Relaxed structures: Pnma SrHfO3(101) on Fd-3m Ge(100)

1 cell of SrHfO3(101) on 4 of Ge(100), with [10-1] along [011]; the film is strained by −1.8% and −1.9% in the plane and +1.4% along its normal. The learned potential PET-MAD placed the film on the substrate, for up to three pairs of terminations. DFT then relaxed up to 6 Å on each side of the interface, with the rest of the substrate held and the rest of the film rigid, and the same atoms of each slab alone.

The interface (64 Ge, 8 H, 20 Hf, 60 O and 20 Sr atoms), relaxed in r2SCAN+rVV10:
172
Lattice="8.0016 0 0 0 8.0016 0 0 0 56" pbc="T T F"
H 1.194 2.016 6.617
H 2.812 2.007 6.622
H 5.195 2.016 6.617
H 6.813 2.007 6.622
H 1.194 6.016 6.617
H 2.812 6.008 6.622
H 5.195 6.016 6.617
H 6.813 6.008 6.622
Ge 0.005 2.009 7.562
Ge 4.006 2.009 7.562
Ge 0.005 6.01 7.562
Ge 4.006 6.01 7.562
Ge 0.003 0.008 8.939
Ge 4.004 0.008 8.939
Ge 0.003 4.009 8.939
Ge 4.004 4.009 8.939
Ge 2.004 0.005 10.348
Ge 6.004 0.005 10.348
Ge 2.004 4.005 10.348
Ge 6.004 4.005 10.348
Ge 2.001 2.005 11.769
Ge 6.002 2.005 11.769
Ge 2.001 6.005 11.769
Ge 6.002 6.005 11.769
Ge 0 2 13.186
Ge 4.001 2 13.186
Ge 0 6.001 13.186
Ge 4.001 6.001 13.186
Ge 0 0 14.6
Ge 4.001 0 14.6
Ge 0 4.001 14.6
Ge 4.001 4.001 14.6
Ge 2 0 16.015
Ge 6.001 0 16.015
Ge 2 4.001 16.015
Ge 6.001 4.001 16.015
Ge 2 2 17.429
Ge 6.001 2 17.429
Ge 2 6.001 17.429
Ge 6.001 6.001 17.429
Ge 0 2 18.844
Ge 4.001 2 18.844
Ge 0 6.001 18.844
Ge 4.001 6.001 18.844
Ge 0 0 20.258
Ge 4.001 0 20.258
Ge 0 4.001 20.258
Ge 4.001 4.001 20.258
Ge 2 0 21.673
Ge 6.001 0 21.673
Ge 2 4.001 21.673
Ge 6.001 4.001 21.673
Ge 2 2 23.087
Ge 6.001 2 23.087
Ge 2 6.001 23.087
Ge 6.001 6.001 23.087
Ge 3.999 1.998 24.513
Ge 7.999 1.997 24.507
Ge 3.997 6.005 24.513
Ge 8 6.004 24.508
Ge 0.019 0 25.94
Ge 4.033 0 25.948
Ge 0.039 4 25.918
Ge 4.023 4.002 25.927
Ge 6.045 4.001 27.349
Ge 2.027 3.991 27.387
Ge 2.026 7.998 27.384
Ge 6.037 7.995 27.415
Ge 1.179 1.991 28.647
Ge 5.159 2.044 28.592
Ge 1.133 5.995 28.599
Ge 5.214 5.953 28.644
O 5.847 2.202 30.448
O 1.855 5.975 30.446
Sr 3.545 7.986 30.372
O 2.017 2.062 30.451
Sr 3.59 3.998 30.469
Sr 7.651 3.973 30.529
O 6.032 5.866 30.453
Sr 7.472 7.98 30.463
O 5.326 0.011 32.243
O 2.241 0.011 32.448
O 7.775 1.56 32.371
O 3.78 5.54 32.427
Hf 1.742 1.983 32.519
Hf 5.766 2.006 32.518
Hf 1.763 6.032 32.525
Hf 5.751 6.014 32.523
O 1.347 4.009 32.601
O 7.775 6.461 32.644
O 3.773 2.404 32.721
O 6.199 4.012 32.719
Sr 3.78 0.078 34.481
Sr 3.775 4.099 34.532
O 1.561 1.846 34.598
O 5.978 1.79 34.588
O 2.003 6.201 34.591
O 5.559 6.263 34.586
Sr 7.796 3.912 34.651
Sr 7.778 7.96 34.673
O 7.779 5.737 36.333
O 2.139 4.019 36.405
O 5.41 4.016 36.42
O 3.779 1.609 36.462
Hf 1.777 2.018 36.66
Hf 5.778 2.018 36.661
Hf 1.778 6.019 36.66
Hf 5.778 6.018 36.66
O 1.409 0.018 36.916
O 6.138 0.018 36.903
O 7.776 2.428 36.859
O 3.778 6.303 36.986
Sr 3.78 0.137 38.649
Sr 3.779 4.099 38.599
O 5.511 2.24 38.728
O 2.035 2.263 38.727
O 1.522 5.763 38.729
O 6.046 5.781 38.728
Sr 7.775 7.888 38.807
Sr 7.779 3.926 38.858
O 2.139 0.006 40.541
O 7.779 1.724 40.469
O 5.41 0.003 40.555
O 3.779 5.597 40.597
Hf 1.778 2.006 40.795
Hf 5.778 2.005 40.795
Hf 1.777 6.007 40.795
Hf 5.778 6.006 40.796
O 6.138 4.007 41.039
O 7.776 6.417 40.994
O 3.778 2.29 41.121
O 1.409 4.007 41.051
Sr 3.779 0.086 42.734
Sr 3.78 4.125 42.785
O 1.522 1.75 42.864
O 6.046 1.768 42.864
Sr 7.775 3.875 42.943
O 5.511 6.229 42.864
O 2.035 6.252 42.863
Sr 7.779 7.915 42.994
O 7.779 5.712 44.604
O 3.779 1.584 44.733
O 2.139 3.994 44.676
O 5.41 3.992 44.691
Hf 1.781 1.986 44.924
Hf 5.776 1.986 44.925
Hf 1.776 6.005 44.916
Hf 5.779 6.003 44.917
O 7.78 2.417 45.145
O 1.39 7.998 45.183
O 6.167 7.997 45.171
O 3.778 6.293 45.273
Sr 3.781 4.114 46.927
O 2.064 2.237 46.995
O 5.492 2.229 46.996
O 1.523 5.724 46.977
O 6.033 5.731 46.978
Sr 3.776 0.043 47.051
Sr 7.778 3.894 47.196
Sr 7.777 7.947 47.184
O 1.925 7.997 48.719
O 5.624 7.995 48.726
O 7.777 1.836 48.794
O 3.776 5.854 48.766
Hf 1.744 5.961 48.935
Hf 5.81 5.963 48.937
Hf 1.835 2.022 48.961
Hf 5.72 2.021 48.963
O 1.546 3.994 49.205
O 6.005 3.994 49.201
O 7.777 6.282 49.209
O 3.776 2.102 49.406

The strained slab of Pnma SrHfO3(101) alone (20 Hf, 60 O and 20 Sr atoms), relaxed in r2SCAN+rVV10:
100
Lattice="8.0016 0 0 0 8.0016 0 0 0 32" pbc="T T F"
O 5.508 2.149 6.518
O 2.022 2.151 6.518
O 1.513 5.916 6.536
O 6.021 5.921 6.534
Sr 3.769 0.213 6.581
Sr 3.764 3.928 6.618
Sr 7.768 3.993 6.719
Sr 7.77 7.768 6.662
O 7.767 1.597 8.287
O 2.228 0.008 8.43
O 5.306 0.009 8.435
O 3.767 5.524 8.439
Hf 1.752 1.999 8.559
Hf 5.782 2 8.558
Hf 1.776 6.008 8.57
Hf 5.759 6.009 8.568
O 6.215 4.007 8.749
O 3.766 2.406 8.815
O 1.321 4.007 8.753
O 7.768 6.476 8.782
Sr 3.768 0.072 10.564
Sr 3.768 4.112 10.619
O 1.526 1.801 10.662
O 6.006 1.808 10.661
Sr 7.768 3.897 10.748
O 2.015 6.22 10.668
O 5.518 6.211 10.667
Sr 7.766 7.94 10.791
O 7.767 5.724 12.406
O 3.767 1.596 12.535
O 2.127 4.006 12.478
O 5.398 4.004 12.492
Hf 1.765 2.006 12.732
Hf 5.766 2.005 12.733
Hf 1.766 6.007 12.732
Hf 5.766 6.005 12.732
O 7.764 2.416 12.931
O 1.397 0.005 12.988
O 6.126 0.005 12.976
O 3.766 6.29 13.058
Sr 3.768 0.124 14.722
Sr 3.767 4.087 14.671
O 5.499 2.228 14.801
O 2.023 2.251 14.8
O 1.51 5.75 14.802
O 6.034 5.769 14.801
Sr 7.767 3.913 14.931
Sr 7.763 7.876 14.88
O 7.767 1.711 16.541
O 2.127 7.995 16.613
O 5.398 7.992 16.628
O 3.767 5.585 16.67
Hf 1.766 1.994 16.868
Hf 5.766 1.993 16.868
Hf 1.765 5.994 16.868
Hf 5.766 5.994 16.869
O 1.397 3.994 17.124
O 6.126 3.994 17.111
O 7.764 6.404 17.067
O 3.766 2.277 17.194
Sr 3.767 0.074 18.807
O 1.51 1.737 18.937
O 6.034 1.756 18.936
Sr 3.768 4.113 18.858
O 2.023 6.239 18.935
O 5.499 6.216 18.936
Sr 7.763 3.863 19.015
Sr 7.767 7.902 19.066
O 2.127 3.982 20.749
O 7.767 5.7 20.677
O 3.767 1.571 20.806
O 5.398 3.979 20.763
Hf 1.769 1.973 20.996
Hf 5.764 1.973 20.998
Hf 1.764 5.992 20.989
Hf 5.767 5.991 20.99
O 7.768 2.404 21.218
O 6.155 7.984 21.244
O 3.766 6.281 21.346
O 1.378 7.985 21.256
Sr 3.769 4.101 23
O 1.511 5.711 23.049
Sr 3.764 0.031 23.123
O 2.052 2.224 23.067
O 5.48 2.216 23.069
O 6.021 5.718 23.05
Sr 7.766 3.881 23.268
Sr 7.765 7.935 23.256
O 3.764 5.842 24.839
O 1.913 7.984 24.792
O 5.612 7.983 24.799
O 7.766 1.824 24.867
Hf 1.823 2.01 25.034
Hf 5.707 2.008 25.036
Hf 1.732 5.949 25.007
Hf 5.798 5.95 25.009
O 1.534 3.982 25.278
O 5.993 3.982 25.274
O 7.765 6.269 25.281
O 3.764 2.089 25.478

The interface (64 Ge, 8 H, 20 Hf, 60 O and 20 Sr atoms), relaxed in r2SCAN+rVV10:
172
Lattice="8.0016 0 0 0 8.0016 0 0 0 57.6" pbc="T T F"
H 1.194 2.016 7.166
H 2.812 2.007 7.172
H 5.195 2.016 7.166
H 6.813 2.007 7.172
H 1.194 6.016 7.166
H 2.812 6.008 7.172
H 5.195 6.016 7.166
H 6.813 6.008 7.172
Ge 0.005 2.009 8.111
Ge 4.006 2.009 8.111
Ge 0.005 6.01 8.111
Ge 4.006 6.01 8.111
Ge 0.003 0.008 9.488
Ge 4.004 0.008 9.488
Ge 0.003 4.009 9.488
Ge 4.004 4.009 9.488
Ge 2.004 0.005 10.897
Ge 6.004 0.005 10.897
Ge 2.004 4.005 10.897
Ge 6.004 4.005 10.897
Ge 2.001 2.005 12.318
Ge 6.002 2.005 12.318
Ge 2.001 6.005 12.318
Ge 6.002 6.005 12.318
Ge 0 2 13.735
Ge 4.001 2 13.735
Ge 0 6.001 13.735
Ge 4.001 6.001 13.735
Ge 0 0 15.149
Ge 4.001 0 15.149
Ge 0 4.001 15.149
Ge 4.001 4.001 15.149
Ge 2 0 16.564
Ge 6.001 0 16.564
Ge 2 4.001 16.564
Ge 6.001 4.001 16.564
Ge 2 2 17.978
Ge 6.001 2 17.978
Ge 2 6.001 17.978
Ge 6.001 6.001 17.978
Ge 0 2 19.393
Ge 4.001 2 19.393
Ge 0 6.001 19.393
Ge 4.001 6.001 19.393
Ge 0 0 20.807
Ge 4.001 0 20.807
Ge 0 4.001 20.807
Ge 4.001 4.001 20.807
Ge 2 0 22.222
Ge 6.001 0 22.222
Ge 2 4.001 22.222
Ge 6.001 4.001 22.222
Ge 2 2 23.636
Ge 6.001 2 23.636
Ge 2 6.001 23.636
Ge 6.001 6.001 23.636
Ge 3.981 1.996 25.008
Ge 3.981 6.004 25.009
Ge 0.025 1.999 25.118
Ge 0.025 6.003 25.118
Ge 3.957 -0.001 26.393
Ge 3.965 4 26.377
Ge 0.031 0 26.592
Ge 0.032 4 26.582
Ge 5.909 0 27.837
Ge 5.913 4 27.827
Ge 2.102 4 28.026
Ge 2.097 8.001 28.06
Ge 2.993 2.014 29.212
Ge 5.572 2.006 29.2
Ge 2.993 5.985 29.211
Ge 5.572 5.995 29.2
O 2.66 2.054 31.091
O 2.66 5.939 31.091
Hf 4.753 1.975 31.828
Hf 4.754 6.017 31.827
O 0.588 3.996 31.858
Hf 0.712 5.992 31.949
Hf 0.713 2 31.95
O 4.515 7.997 32.022
O 4.651 3.996 32.153
O 0.839 7.997 32.162
O 6.726 1.913 32.339
O 6.726 6.08 32.337
Sr 6.68 3.997 33.763
O 4.408 1.896 33.92
O 1.169 2.156 33.871
Sr 2.843 3.996 33.906
O 1.166 5.835 33.87
O 4.411 6.093 33.919
Sr 6.6 7.997 33.896
Sr 2.701 7.996 33.987
O 0.421 7.997 35.639
O 6.759 2.366 35.683
O 6.759 5.624 35.692
O 4.348 3.994 35.863
Hf 0.745 1.979 35.965
Hf 4.748 1.993 35.965
Hf 0.747 6.013 35.964
Hf 4.747 5.996 35.963
O 5.167 7.995 36.115
O 2.746 1.622 36.247
O 1.068 3.996 36.216
O 2.746 6.371 36.237
Sr 2.87 3.997 37.945
Sr 6.832 3.996 37.895
O 0.494 1.739 38.025
O 4.996 2.252 38.023
O 4.974 5.728 38.025
O 0.513 6.263 38.024
Sr 2.62 7.991 38.103
Sr 6.659 7.996 38.154
O 2.739 2.356 39.837
O 4.457 7.996 39.765
O 0.329 3.996 39.894
O 2.736 5.627 39.851
Hf 0.738 1.994 40.091
Hf 4.739 1.995 40.091
Hf 0.738 5.995 40.092
Hf 4.738 5.995 40.091
O 6.74 1.626 40.347
O 6.74 6.355 40.335
O 1.148 7.993 40.29
O 5.023 3.995 40.417
Sr 2.819 3.996 42.03
Sr 6.858 3.997 42.081
O 4.483 1.739 42.16
O 0.983 2.252 42.159
O 0.961 5.728 42.16
O 4.502 6.263 42.16
Sr 6.608 7.991 42.239
Sr 2.646 7.996 42.29
O 0.444 7.996 43.9
O 6.727 2.356 43.972
O 4.317 3.996 44.029
O 6.725 5.627 43.987
Hf 0.726 1.995 44.227
Hf 4.727 1.994 44.227
Hf 0.725 5.995 44.227
Hf 4.726 5.995 44.228
O 5.137 7.993 44.426
O 2.727 1.626 44.483
O 2.727 6.355 44.47
O 1.01 3.995 44.553
Sr 2.833 3.994 46.214
Sr 6.793 3.996 46.169
O 0.51 1.745 46.284
O 4.932 2.244 46.292
O 4.922 5.745 46.294
O 0.516 6.244 46.285
Sr 2.611 7.99 46.345
Sr 6.662 7.994 46.397
O 4.329 7.995 48.122
O 2.719 2.44 48.201
O 0.245 3.994 48.177
O 2.717 5.546 48.203
Hf 0.718 1.984 48.395
Hf 4.726 2.01 48.4
Hf 0.717 6.002 48.397
Hf 4.724 5.978 48.402
O 6.719 1.529 48.528
O 6.718 6.458 48.525
O 1.203 7.994 48.522
O 5.124 3.994 48.693
Sr 2.724 3.993 50.25
Sr 6.963 3.99 50.311
Sr 2.8 7.998 50.349
O 4.572 1.725 50.437
O 0.814 2.256 50.423
O 0.807 5.731 50.425
O 4.571 6.269 50.437
Sr 6.502 7.991 50.38

The strained slab of Pnma SrHfO3(101) alone (20 Hf, 60 O and 20 Sr atoms), relaxed in r2SCAN+rVV10:
100
Lattice="8.0016 0 0 0 8.0016 0 0 0 32" pbc="T T F"
O 4.677 7.994 6.477
O 2.712 2.165 6.741
O 0.463 3.993 6.702
O 2.712 5.822 6.744
Hf 4.691 1.927 6.973
Hf 0.739 2.024 7.015
Hf 0.738 5.963 7.014
Hf 4.691 6.059 6.972
O 4.843 3.993 7.123
O 6.712 1.872 7.245
O 6.712 6.115 7.241
O 0.811 7.994 7.215
Sr 2.817 3.994 8.728
Sr 6.755 3.994 8.754
O 4.47 1.691 8.938
O 4.474 6.293 8.937
Sr 6.652 7.994 8.904
O 0.981 2.274 8.966
O 0.976 5.712 8.965
Sr 2.577 7.993 9.028
O 0.418 7.995 10.667
O 6.708 2.377 10.754
O 4.296 3.992 10.775
O 6.708 5.609 10.764
Hf 0.698 2 11.027
Hf 4.717 1.987 11.017
Hf 0.698 5.988 11.026
Hf 4.715 5.997 11.015
O 5.133 7.993 11.213
O 2.709 1.623 11.263
O 2.709 6.366 11.251
O 0.995 3.994 11.377
Sr 6.79 3.994 12.943
Sr 2.828 3.995 12.994
O 0.452 1.738 13.073
O 4.954 2.25 13.072
O 4.931 5.726 13.073
O 0.471 6.261 13.072
Sr 2.578 7.99 13.151
Sr 6.617 7.995 13.203
O 4.415 7.994 14.813
O 2.697 2.355 14.885
O 0.286 3.994 14.942
O 2.694 5.625 14.9
Hf 0.696 1.992 15.139
Hf 4.697 1.993 15.139
Hf 0.696 5.993 15.14
Hf 4.696 5.993 15.14
O 1.106 7.992 15.338
O 6.697 1.624 15.396
O 6.698 6.354 15.383
O 4.981 3.993 15.466
Sr 2.777 3.994 17.078
Sr 6.816 3.995 17.129
O 4.441 1.738 17.209
O 0.941 2.25 17.207
O 0.918 5.726 17.208
O 4.459 6.261 17.208
Sr 2.604 7.995 17.338
Sr 6.566 7.99 17.287
O 0.402 7.994 18.949
O 6.685 2.355 19.02
O 6.683 5.625 19.035
O 4.275 3.994 19.077
Hf 0.684 1.993 19.275
Hf 4.685 1.992 19.275
Hf 0.683 5.993 19.275
Hf 4.684 5.993 19.276
O 2.684 1.624 19.531
O 2.685 6.354 19.519
O 5.095 7.992 19.474
O 0.968 3.993 19.601
Sr 6.75 3.995 21.217
O 0.468 1.743 21.332
O 4.89 2.242 21.34
Sr 2.791 3.992 21.262
O 4.88 5.743 21.342
O 0.474 6.242 21.333
Sr 2.568 7.989 21.393
Sr 6.619 7.992 21.445
O 2.677 2.438 23.249
O 0.203 3.992 23.226
O 4.286 7.994 23.171
O 2.675 5.544 23.252
Hf 0.675 1.983 23.443
Hf 4.684 2.009 23.449
Hf 0.674 6 23.445
Hf 4.682 5.976 23.451
O 6.677 1.527 23.576
O 6.675 6.456 23.573
O 1.161 7.992 23.57
O 5.082 3.993 23.742
Sr 2.682 3.991 25.298
Sr 6.921 3.988 25.36
Sr 2.758 7.996 25.397
Sr 6.46 7.989 25.428
O 4.529 1.723 25.485
O 0.772 2.255 25.471
O 0.765 5.73 25.473
O 4.529 6.267 25.485
